Relaxed crystal structures

Cd4ZnTe5 (R3m), relaxed in HSE06+D3:
{"group": "R3m", "cell": {"a": 4.493, "c": 55.345}, "sites": [["Cd", "3a", 0, 0, 0], ["Cd", "3a", 0, 0, 0.1971], ["Cd", "3a", 0, 0, 0.4014], ["Cd", "3a", 0, 0, 0.5986], ["Zn", "3a", 0, 0, 0.7999], ["Te", "3a", 0, 0, 0.1466], ["Te", "3a", 0, 0, 0.3512], ["Te", "3a", 0, 0, 0.5483], ["Te", "3a", 0, 0, 0.7525], ["Te", "3a", 0, 0, 0.9497]]}

CdCl2·H2O (C2/m), relaxed in HSE06+D3:
{"group": "C2/m", "cell": {"a": 6.778, "b": 3.911, "c": 30.775, "beta": 88.79}, "sites": [["Cd", "2a", 0, 0, 0], ["Cd", "4i", 0.3508, 0, 0.317], ["Cd", "2c", 0, 0, 0.5], ["Cl", "4i", 0.3299, 0, 0.0452], ["Cl", "4i", 0.6888, 0, 0.2721], ["Cl", "4i", 0.0131, 0, 0.3618], ["Cl", "4i", 0.3376, 0, 0.4552], ["O", "4i", 0.0494, 0, 0.1451], ["O", "4i", 0.3542, 0, 0.1882], ["H", "4i", 0.1783, 0, 0.1624], ["H", "4i", 0.0876, 0, 0.1151], ["H", "8j", 0.4272, 0.1937, 0.1763]]}

CdCl2·H2O (P-1), relaxed in HSE06+D3:
{"group": "P-1", "cell": {"a": 3.815, "b": 3.903, "c": 31.954, "alpha": 89.82, "beta": 94.37, "gamma": 59.22}, "sites": [["Cd", "1a", 0, 0, 0], ["Cd", "2i", 0.1869, 0.4111, 0.3198], ["Cd", "1b", 0, 0, 0.5], ["Cl", "2i", 0.3693, 0.314, 0.0446], ["Cl", "2i", 0.4813, 0.7652, 0.2752], ["Cl", "2i", -0.1052, 0.0561, 0.3644], ["Cl", "2i", 0.2919, 0.3551, 0.4555], ["O", "2i", 0.071, -0.0541, 0.1313], ["O", "2i", 0.1397, 0.4099, 0.1876], ["H", "2i", 0.0929, 0.1287, 0.1511], ["H", "2i", 0.7997, 0.0941, 0.1172], ["H", "2i", 0.1183, 0.6157, 0.1678], ["H", "2i", 0.4113, 0.2847, 0.2015]]}

Cd(OH)F (Pnma), relaxed in HSE06+D3:
{"group": "Pbnm", "cell": {"a": 4.864, "b": 11.192, "c": 3.485}, "sites": [["Cd", "4c", 0.0444, 0.8706, 0.25], ["F", "4c", 0.6783, 0.191, 0.25], ["O", "4c", 0.1991, 0.062, 0.25], ["H", "4c", 0.3874, 0.0893, 0.25]]}

Ca3Cd2O4(OH)F (R-3m), relaxed in HSE06+D3:
{"group": "R-3m", "cell": {"a": 3.391, "c": 90.587}, "sites": [["Ca", "6c", 0, 0, 0.0266], ["Ca", "6c", 0, 0, 0.7516], ["Ca", "6c", 0, 0, 0.4765], ["Cd", "6c", 0, 0, 0.3892], ["Cd", "6c", 0, 0, 0.114], ["O", "6c", 0, 0, 0.3467], ["O", "6c", 0, 0, 0.7078], ["O", "6c", 0, 0, 0.0705], ["O", "6c", 0, 0, 0.4327], ["O", "6c", 0, 0, 0.7953], ["H", "6c", 0, 0, 0.3361], ["F", "6c", 0, 0, 0.1545]]}

Cd2O(OH)F (R-3m), relaxed in HSE06+D3:
{"group": "R-3m", "cell": {"a": 3.408, "c": 42.314}, "sites": [["Cd", "6c", 0, 0, 0.0549], ["Cd", "6c", 0, 0, 0.45], ["O", "6c", 0, 0, 0.3613], ["O", "6c", 0, 0, 0.7526], ["H", "6c", 0, 0, 0.3386], ["F", "6c", 0, 0, 0.1412]]}

CdZnO(OH)F (R-3m), relaxed in HSE06+D3:
{"group": "R-3m", "cell": {"a": 3.232, "c": 42.138}, "sites": [["Zn", "6c", 0, 0, 0.0525], ["Cd", "6c", 0, 0, 0.4462], ["O", "6c", 0, 0, 0.3622], ["O", "6c", 0, 0, 0.7466], ["H", "6c", 0, 0, 0.3394], ["F", "6c", 0, 0, 0.1403]]}
